Relaxed crystal structures

Cs2Be2O3 (P21/c), relaxed in r2SCAN:
{"group": "P2_1/c", "cell": {"a": 4.967, "b": 9.459, "c": 6.771, "beta": 115.22}, "sites": [["Cs", "4e", 0.2297, 0.1542, 0.4325], ["Be", "4e", 0.3014, 0.5041, 0.5016], ["O", "2a", 0, 0, 0], ["O", "4e", 0.3944, 0.5475, 0.3151]]}

CsLu3O5 (Pmmm), relaxed in r2SCAN:
{"group": "Pmmm", "cell": {"a": 3.418, "b": 4.325, "c": 10.216}, "sites": [["Cs", "1a", 0, 0, 0], ["Lu", "2r", 0, 0.5, 0.3012], ["Lu", "1d", 0.5, 0, 0.5], ["O", "2t", 0.5, 0.5, 0.1858], ["O", "2q", 0, 0, 0.3599], ["O", "1h", 0.5, 0.5, 0.5]]}

CsTlTa2O6 (Imma), relaxed in r2SCAN:
{"group": "Imma", "cell": {"a": 7.652, "b": 7.563, "c": 10.776}, "sites": [["Cs", "4b", 0, 0, 0.5], ["Tl", "4d", 0.25, 0.25, 0.75], ["Ta", "4a", 0, 0, 0], ["Ta", "4c", 0.25, 0.25, 0.25], ["O", "4e", 0, 0.25, 0.9401], ["O", "4e", 0, 0.25, 0.3045], ["O", "16j", 0.1812, 0.0658, 0.1258]]}

CsLaHf2O6 (Pmc21), relaxed in r2SCAN:
{"group": "Pmc2_1", "cell": {"a": 8.299, "b": 5.87, "c": 5.874}, "sites": [["Cs", "2b", 0.5, 0.7544, 0.995], ["La", "2a", 0, 0.7687, 0.0196], ["Hf", "4c", 0.2493, 0.2518, -0.0012], ["O", "2a", 0, 0.2003, 0.98], ["O", "2b", 0.5, 0.2622, -0.0058], ["O", "4c", 0.1996, 0.4971, 0.2474], ["O", "4c", 0.2291, 0.0055, 0.7376]]}

CsBiHf2O6 (Pmc21), relaxed in r2SCAN:
{"group": "Pmc2_1", "cell": {"a": 8.264, "b": 5.963, "c": 6.039}, "sites": [["Cs", "2b", 0.5, 0.7664, 0.995], ["Bi", "2a", 0, 0.8256, 0.0871], ["Hf", "4c", 0.2528, 0.2743, 0.0068], ["O", "2a", 0, 0.218, 0.9555], ["O", "2b", 0.5, 0.2558, 0.994], ["O", "4c", 0.2282, 0.5121, 0.2347], ["O", "4c", 0.2176, 0.0003, 0.7216]]}

CsBiHf2O6 (Pmn21), relaxed in r2SCAN:
{"group": "Pmn2_1", "cell": {"a": 5.948, "b": 6.013, "c": 8.493}, "sites": [["Cs", "2a", 0, 0.2509, 0.505], ["Bi", "2a", 0, 0.3477, 0.0576], ["Hf", "2a", 0, 0.777, 0.266], ["Hf", "2a", 0, 0.767, 0.7471], ["O", "2a", 0, 0.6944, -0.011], ["O", "2a", 0, 0.7466, 0.4976], ["O", "4b", 0.2292, 0.4816, 0.2283], ["O", "4b", 0.2472, 0.0027, 0.2446]]}

CsBiHf2O6 (Pmm2), relaxed in r2SCAN:
{"group": "Pmm2", "cell": {"a": 8.314, "b": 4.165, "c": 4.231}, "sites": [["Cs", "1c", 0.5, 0, 0], ["Bi", "1a", 0, 0, 0.1405], ["Hf", "2f", 0.2526, 0.5, 0.517], ["O", "1b", 0, 0.5, 0.4227], ["O", "1d", 0.5, 0.5, 0.4939], ["O", "2e", 0.2118, 0, 0.4686], ["O", "2f", 0.2317, 0.5, 0.9844]]}

CsBiHf2O6 (Pmn21), relaxed in r2SCAN:
{"group": "Pmn2_1", "cell": {"a": 5.89, "b": 8.296, "c": 6.036}, "sites": [["Cs", "2a", 0, 0.5051, 0], ["Bi", "2a", 0, 0.0221, 0.1049], ["Hf", "2a", 0, 0.2523, 0.5232], ["Hf", "2a", 0, 0.7476, 0.5042], ["O", "2a", 0, 1.0016, 0.4621], ["O", "2a", 0, 0.5002, 0.5001], ["O", "4b", 0.2356, 0.2195, 0.2274], ["O", "4b", 0.243, 0.7754, 0.239]]}

CsBiHf2O6 (Pmc21), relaxed in PBEsol:
{"group": "Pmc2_1", "cell": {"a": 8.256, "b": 5.911, "c": 5.986}, "sites": [["Cs", "2b", 0.5, 0.7639, 0.995], ["Bi", "2a", 0, 0.8192, 0.0856], ["Hf", "4c", 0.2529, 0.2704, 0.0055], ["O", "2a", 0, 0.2146, 0.9596], ["O", "2b", 0.5, 0.2556, 0.9937], ["O", "4c", 0.2246, 0.5144, 0.2323], ["O", "4c", 0.2205, 0.0024, 0.7254]]}

CsBiHf2O6 (Pmc21), relaxed in PBEsol:
{"group": "Pmc2_1", "cell": {"a": 8.264, "b": 4.155, "c": 8.439}, "sites": [["Cs", "2b", 0.5, -0.0059, 0], ["Bi", "2a", 0, 0.0805, 0.0593], ["Hf", "4c", 0.252, 0.5144, 0.2575], ["O", "2a", 0, 0.498, 0.2199], ["O", "2b", 0.5, 0.5049, 0.2475], ["O", "4c", 0.2163, 1.0078, 0.2333], ["O", "4c", 0.2248, 0.4733, 0.9938]]}

CsLaHf2O6 (Cmmm), relaxed in r2SCAN:
{"group": "Cmmm", "cell": {"a": 8.283, "b": 8.321, "c": 8.288}, "sites": [["Cs", "4i", 0, 0.2468, 0], ["La", "4j", 0, 0.2314, 0.5], ["Hf", "8o", 0.2516, 0, 0.2509], ["O", "4g", 0.2603, 0, 0], ["O", "4h", 0.2034, 0, 0.5], ["O", "4k", 0, 0, 0.2573], ["O", "4l", 0, 0.5, 0.3076], ["O", "8m", 0.25, 0.25, 0.2894]]}
